Relaxed surfaces of CaGa4 (I4/mmm)

Miller indices refer to the conventional cell with roughly a = 4.3 Å, c = 10.8 Å. A slab's termination, or an adsorbate's site, needn't be the most stable one. Unless it was free, the lattice is the bulk crystal's, which may come from another functional.

A (217) slab (18 Ca and 72 Ga atoms), relaxed in r2SCAN+rVV10:
90
Lattice="9.6147 0 0 1.9229 17.1255 0 0 0 25.7194" pbc="T T F"
Ga 8.876 15.719 7.58
Ca 1.98 17.118 7.732
Ga 8.144 6.449 7.767
Ga 6.715 4.432 7.886
Ga 7.818 13.417 8.013
Ga 8.873 3.144 8.167
Ga 0.668 5.321 8.204
Ga 9.734 11.866 8.391
Ga 10.828 14.094 8.404
Ga 4.144 8.692 8.619
Ga 3.055 0.083 8.703
Ca 5.962 1.439 8.709
Ga 2.951 6.315 8.81
Ca 6.91 10.201 8.775
Ga 3.792 14.811 8.938
Ga 6.011 6.933 9.32
Ga 4.768 4.586 9.378
Ga 5.711 13.182 9.381
Ga 6.885 15.559 9.489
Ca 2.043 2.989 9.842
Ca 2.974 11.613 9.828
Ga 9.879 9.931 9.947
Ga 8.64 7.673 10.071
Ga 8.831 1.546 10.206
Ga 9.579 16.233 10.208
Ga 2.251 8.408 10.534
Ga 0.985 6.16 10.717
Ga 3.13 16.999 10.731
Ga 1.953 14.718 10.873
Ca 7.798 4.566 11.083
Ca 8.705 13.173 11.215
Ga 3.763 0.601 11.329
Ga 4.94 2.956 11.292
Ga 4.724 9.208 11.314
Ga 5.881 11.558 11.341
Ga 6.688 7.643 11.849
Ga 7.884 9.964 11.887
Ga 6.872 1.362 11.979
Ga 7.633 16.177 11.997
Ca 3.902 6.045 12.177
Ca 4.843 14.599 12.275
Ga 1.073 4.484 12.534
Ga 10.441 10.744 12.508
Ga 9.505 2.177 12.649
Ga 2.067 13.016 12.646
Ga 2.994 2.863 13.071
Ga 2.74 9.15 13.073
Ga 1.811 0.556 13.186
Ga 3.981 11.421 13.211
Ca 9.579 7.566 13.444
Ca 10.52 16.12 13.542
Ga 5.627 3.678 13.74
Ga 6.789 5.989 13.722
Ga 6.538 12.201 13.833
Ga 7.734 14.522 13.87
Ga 7.559 2.084 14.428
Ga 8.736 4.439 14.391
Ga 8.541 10.607 14.379
Ga 9.698 12.957 14.406
Ca 5.717 8.993 14.504
Ca 4.701 0.474 14.637
Ga 2.854 7.448 14.846
Ga 1.678 5.167 14.989
Ga 3.823 16.006 15.002
Ga 2.556 13.757 15.185
Ga 3.669 3.494 15.514
Ga 4.843 5.932 15.512
Ga 5.782 14.492 15.648
Ga 4.543 12.235 15.772
Ca 0.842 2.051 15.878
Ca 1.833 10.552 15.892
Ga 7.537 6.606 16.23
Ga 7.731 0.454 16.341
Ga 8.711 8.984 16.338
Ga 8.411 15.233 16.399
Ga 1.015 7.355 16.781
Ca 7.512 11.964 16.944
Ga 1.856 15.851 16.91
Ca 6.537 3.601 17.01
Ga 9.444 4.957 17.017
Ga 10.278 13.473 17.101
Ga 3.594 8.071 17.315
Ga 4.688 10.299 17.328
Ga 4.14 16.844 17.516
Ga 3.626 1.896 17.552
Ga 6.604 8.748 17.707
Ga 5.784 0.608 17.833
Ca 2.827 5.048 17.988
Ga 6.278 15.717 17.952
Ga 5.546 6.447 18.14

A (107) slab (8 Ca and 32 Ga atoms), relaxed in r2SCAN+rVV10 with the first 16 atoms held:
40
Lattice="4.2998 0 0 -2.1499 15.9533 0 0 0 27.4272" pbc="T T F"
Ga 0 10.476 11.713
Ga 2.15 5.945 11.79
Ga 0 12.979 12.349
Ga 2.15 8.448 12.426
Ca 2.15 15.41 12.783
Ga 0 6.42 13.14
Ga 2.15 1.889 13.217
Ga 0 8.922 13.776
Ga 2.15 4.392 13.853
Ca 2.15 11.354 14.21
Ga 0 2.364 14.567
Ga 0 13.786 14.644
Ga 0 4.866 15.203
Ga 2.15 0.335 15.28
Ca 2.15 7.298 15.637
Ga 2.15 14.261 15.993
Ga -0.001 1.947 8.068
Ga 0 4.543 8.147
Ga 2.155 13.309 8.404
Ga 2.149 2.807 9.133
Ga 2.15 5.325 9.369
Ga 2.153 15.886 9.558
Ca 0 7.625 10.002
Ga 0.004 14.3 10.047
Ga 2.15 9.929 10.086
Ga 2.151 0.96 10.883
Ga 2.149 12.376 11.001
Ca -0.001 3.491 11.479
Ga 0 9.741 16.073
Ga -0.001 12.223 16.718
Ga 0 0.909 16.859
Ca 2.15 3.27 16.965
Ga 2.149 10.135 17.428
Ga -0.001 5.564 17.632
Ca 0 14.993 18.144
Ga -0.001 8.126 18.17
Ga 2.15 12.742 18.295
Ga 2.149 6.3 18.773
Ca -0.001 10.892 19.605
Ga 2.149 8.64 19.818
